Relaxed structures: Tl2Se2O5

One point defect at a time was put into Tl2Se2O5: O vacancy (site 2 of 5); Se vacancy (site 2 of 2); Tl vacancy (5-fold site). The perfect cell has 27 atoms. Its lattice was held, and the atoms relaxed.

Tl2Se2O5 (P1), relaxed in HSE06:
27
Lattice="2.6741 3.0985 -6.4145 5.1304 -6.4464 -0.0393 -7.1875 -2.9635 -6.6036" pbc="T T T"
Tl 0.479 -6.226 -12.967
Se -1.966 -3.556 -12.339
O -2.216 -2.77 -10.725
Se 1.175 -3.006 -9.776
Se -3.823 -2.877 -9.826
Tl -1.613 -5.996 -9.197
O -3.758 -4.394 -9.183
O 1.24 -4.522 -9.133
Tl -1.746 0.322 -9.108
O -3.386 -1.851 -8.597
O 1.612 -1.979 -8.547
Tl -2.328 -3.006 -6.463
O -1.204 -6.912 -6.42
Tl 2.67 -3.134 -6.413
O 3.661 -0.722 -6.28
O -1.337 -0.594 -6.33
Se 0.357 -6.783 -5.874
Se 0.224 -0.464 -5.785
O -4.354 -1.877 -5.378
O 5.641 -2.133 -5.278
O 0.644 -2.005 -5.328
O 0.107 -5.996 -4.261
O -0.026 0.322 -4.172
Se 3.498 -6.232 -3.311
Tl 0.577 -2.905 -2.643
O -1.567 -1.303 -2.629
O 3.935 -5.206 -2.082

Tl2Se2O5 (P1), relaxed in PBEsol:
27
Lattice="2.509 3.1195 -6.2393 4.6245 -6.0134 0.1084 -6.9628 -3.0037 -6.5244" pbc="T T T"
Se -2.104 -3.434 -12.064
O -2.273 -2.597 -10.418
Se -3.957 -2.641 -9.594
Se 0.741 -2.604 -9.463
O -3.985 -4.184 -8.954
Tl -1.775 -5.688 -8.938
Tl -1.701 0.362 -8.915
O 0.714 -4.148 -8.823
O -3.518 -1.64 -8.312
O 1.181 -1.603 -8.181
Tl -6.857 -3.05 -6.609
Tl -2.158 -3.013 -6.478
Tl 2.541 -2.977 -6.347
O -1.53 -6.585 -6.161
O -1.455 -0.535 -6.138
O 3.243 -0.499 -6.007
Se 0.085 -6.517 -5.694
Se 0.16 -0.467 -5.671
O -4.199 -2.078 -5.306
O 0.499 -2.041 -5.175
O 5.198 -2.005 -5.044
O -0.084 -5.679 -4.047
O -0.009 0.371 -4.025
Se 2.931 -5.687 -3.093
O -1.72 -1.217 -2.561
Tl 0.489 -2.721 -2.544
O 3.371 -4.686 -1.811

Tl2Se2O5 (P1), relaxed in r2SCAN:
27
Lattice="2.5947 3.1064 -6.305 4.7577 -6.0375 0.0749 -7.0059 -2.9302 -6.4843" pbc="T T T"
Se -2.011 -3.301 -12.08
O -2.258 -2.502 -10.439
Se -3.92 -2.643 -9.599
Se 0.866 -2.644 -9.515
Tl -1.658 -5.722 -8.988
O -3.871 -4.191 -9.005
Tl -1.629 0.315 -8.978
O 0.915 -4.192 -8.92
O -3.51 -1.661 -8.312
O 1.276 -1.661 -8.228
Tl -6.952 -2.962 -6.503
Tl -2.166 -2.962 -6.419
Tl 2.62 -2.962 -6.334
O -1.404 -6.542 -6.199
O -1.376 -0.504 -6.189
O 3.41 -0.505 -6.105
Se 0.18 -6.408 -5.691
Se 0.209 -0.371 -5.681
O -4.173 -1.918 -5.281
O 0.613 -1.918 -5.196
O 5.399 -1.918 -5.111
O -0.066 -5.609 -4.05
O -0.038 0.429 -4.04
Se 3.058 -5.75 -3.125
Tl 0.562 -2.791 -2.588
O -1.651 -1.261 -2.605
O 3.468 -4.768 -1.838

A neutral O vacancy (site 2 of 5) in Tl2Se2O5 (P1), 27-atom cell, relaxed in HSE06:
26
Lattice="2.6741 3.0985 -6.4145 5.1304 -6.4464 -0.0393 -7.1875 -2.9635 -6.6036" pbc="T T T"
Tl 0.462 -6.176 -12.972
Se -1.976 -3.508 -12.349
O -2.254 -2.763 -10.724
Se 1.288 -3.115 -9.766
Se -3.86 -2.941 -9.833
O 1.297 -4.702 -9.264
Tl -1.548 -6.071 -9.197
O -3.742 -4.457 -9.195
Tl -1.744 0.192 -9.171
O 2.432 -2.312 -8.83
O -3.483 -1.897 -8.601
O -1.367 -6.832 -6.538
Tl 2.833 -3.136 -6.365
O -1.359 -0.555 -6.351
Tl -2.588 -2.813 -6.341
O 3.659 -0.657 -6.324
Se 0.202 -0.45 -5.794
Se -0.051 -6.504 -5.55
O 0.641 -2.008 -5.438
O 5.599 -2.103 -5.327
O 0.64 -7.984 -5.186
O -0.06 0.256 -4.147
Se 3.455 -6.287 -3.295
Tl 0.683 -2.853 -2.622
O -1.607 -1.353 -2.608
O 3.895 -5.247 -2.08

A neutral O vacancy (site 2 of 5) in Tl2Se2O5 (P1), 27-atom cell, relaxed in PBEsol:
26
Lattice="2.509 3.1195 -6.2393 4.6245 -6.0134 0.1084 -6.9628 -3.0037 -6.5244" pbc="T T T"
Se -2.111 -3.338 -12.127
O -2.246 -2.546 -10.457
Se -3.924 -2.712 -9.631
Se 0.976 -2.69 -9.313
Tl -1.692 -5.807 -9.07
O -3.864 -4.275 -9.035
O 0.78 -4.308 -8.889
Tl -1.709 0.212 -8.937
O 2.394 -2.162 -8.52
O -3.563 -1.725 -8.319
O -1.716 -6.414 -6.402
Tl -2.503 -2.877 -6.273
O -1.508 -0.519 -6.168
Tl 2.732 -3.035 -6.086
O 3.219 -0.443 -5.996
Se 0.088 -0.458 -5.627
Se -0.357 -6.188 -5.413
O 0.459 -2.055 -5.257
O 5.238 -1.911 -5.138
O -4.45 -1.734 -5.117
O -0.147 0.284 -3.965
Se 2.745 -5.764 -3.062
Tl 0.608 -2.649 -2.47
O -1.828 -1.233 -2.408
O 3.15 -4.631 -1.887
Tl 0.101 0.096 -0.235

A neutral O vacancy (site 2 of 5) in Tl2Se2O5 (P1), 27-atom cell, relaxed in r2SCAN:
26
Lattice="2.5947 3.1064 -6.305 4.7577 -6.0375 0.0749 -7.0059 -2.9302 -6.4843" pbc="T T T"
Se -2.014 -3.212 -12.117
O -2.257 -2.454 -10.459
Se -3.927 -2.672 -9.645
Se 1.106 -2.735 -9.388
Tl -1.607 -5.791 -9.074
O 0.924 -4.368 -9.068
O -3.833 -4.235 -9.092
Tl -1.654 0.219 -9.007
O 2.471 -2.239 -8.512
O -3.591 -1.708 -8.326
Tl -2.193 -8.88 -6.51
O -1.57 -6.394 -6.399
Tl -2.49 -2.807 -6.265
O -1.442 -0.47 -6.217
Tl 2.825 -3.006 -6.065
O 3.402 -0.441 -6.118
Se 0.134 -0.372 -5.665
Se -0.239 -6.097 -5.408
O 0.555 -1.952 -5.335
O 5.417 -1.833 -5.174
O 0.383 -7.613 -5.019
O -0.139 0.302 -3.986
Se 2.92 -5.828 -3.089
Tl 0.664 -2.715 -2.521
O -1.752 -1.292 -2.469
O 3.315 -4.747 -1.882

A neutral Tl vacancy (5-fold site) in Tl2Se2O5 (P1), 27-atom cell, spin-polarized, relaxed in HSE06:
26
Lattice="2.6741 3.0985 -6.4145 5.1304 -6.4464 -0.0393 -7.1875 -2.9635 -6.6036" pbc="T T T"
Se -2.063 -3.603 -12.346
O -2.31 -2.644 -10.804
Se 0.87 -3.311 -9.914
Se -3.44 -3.223 -9.51
O 0.937 -4.892 -9.305
Tl -1.223 -6.064 -9.105
Tl -1.859 0.187 -9.104
O -3.646 -1.784 -8.752
O 1.139 -2.347 -8.626
O -2.34 -4.043 -8.526
O -1.072 -6.798 -6.744
Tl 2.504 -3.158 -6.534
O 3.571 -0.874 -6.22
O -1.456 -0.545 -6.239
Se 0.361 -6.915 -5.876
Tl -2.08 -3.098 -5.873
Se 0.155 -0.433 -5.837
O -4.596 -2.076 -5.52
O 0.561 -1.974 -5.412
O 5.653 -2.102 -5.138
O -0.14 -6.291 -4.252
O 0.045 0.385 -4.209
Se 3.567 -5.718 -3.461
O -1.885 -0.612 -2.558
O 4.212 -4.674 -2.284
Tl 4.883 -6.446 -0.225

A neutral Tl vacancy (5-fold site) in Tl2Se2O5 (P1), 27-atom cell, spin-polarized, relaxed in PBEsol (doubtful):
26
Lattice="2.509 3.1195 -6.2393 4.6245 -6.0134 0.1084 -6.9628 -3.0037 -6.5244" pbc="T T T"
Se -2.171 -3.366 -12.178
O -2.567 -2.302 -10.672
Se 0.507 -2.946 -9.504
Se -3.659 -2.99 -9.375
Tl -1.417 -5.906 -8.902
Tl -1.71 0.191 -8.94
O 0.651 -4.516 -8.847
O -4.008 -1.519 -8.637
O -2.494 -3.68 -8.352
O 0.793 -1.932 -8.226
O -1.439 -6.453 -6.471
Tl 2.44 -3.018 -6.469
O 3.257 -0.649 -6.221
O -1.543 -0.614 -6.035
Se 0.076 -6.597 -5.705
Tl -1.98 -3.202 -5.737
Se 0.096 -0.476 -5.657
O -4.432 -2.212 -5.444
O 0.525 -2.009 -5.149
O 5.288 -1.809 -4.916
O -0.316 -5.894 -4.051
O -0.017 0.411 -4.021
Se 2.926 -5.312 -3.165
O 2.586 -6.685 -2.315
O 3.562 -4.271 -1.953
Tl -0.03 -0.096 -0.252

A neutral Tl vacancy (5-fold site) in Tl2Se2O5 (P1), 27-atom cell, spin-polarized, relaxed in r2SCAN:
26
Lattice="2.5947 3.1064 -6.305 4.7577 -6.0375 0.0749 -7.0059 -2.9302 -6.4843" pbc="T T T"
Se -2.097 -3.235 -12.193
O -2.52 -2.259 -10.661
Se 0.605 -2.992 -9.579
Se -3.567 -2.995 -9.352
Tl -1.685 0.167 -8.952
Tl -1.304 -5.927 -8.899
O 0.746 -4.563 -8.94
O -3.941 -1.55 -8.612
O -2.368 -3.659 -8.37
O 0.855 -1.998 -8.293
O -1.3 -6.454 -6.48
Tl 2.56 -2.941 -6.497
O 3.4 -0.556 -6.331
O -1.452 -0.583 -6.075
Se 0.177 -6.573 -5.664
Tl -1.924 -3.135 -5.734
Se 0.167 -0.376 -5.694
O -4.418 -2.153 -5.412
O 0.664 -1.873 -5.186
O 5.37 -1.774 -5.035
O 0.001 0.503 -4.069
O -0.296 -5.933 -4.011
Se 3.082 -5.31 -3.232
O -1.974 -0.677 -2.52
O 3.699 -4.304 -1.997
Tl -0.13 -0.126 -0.189
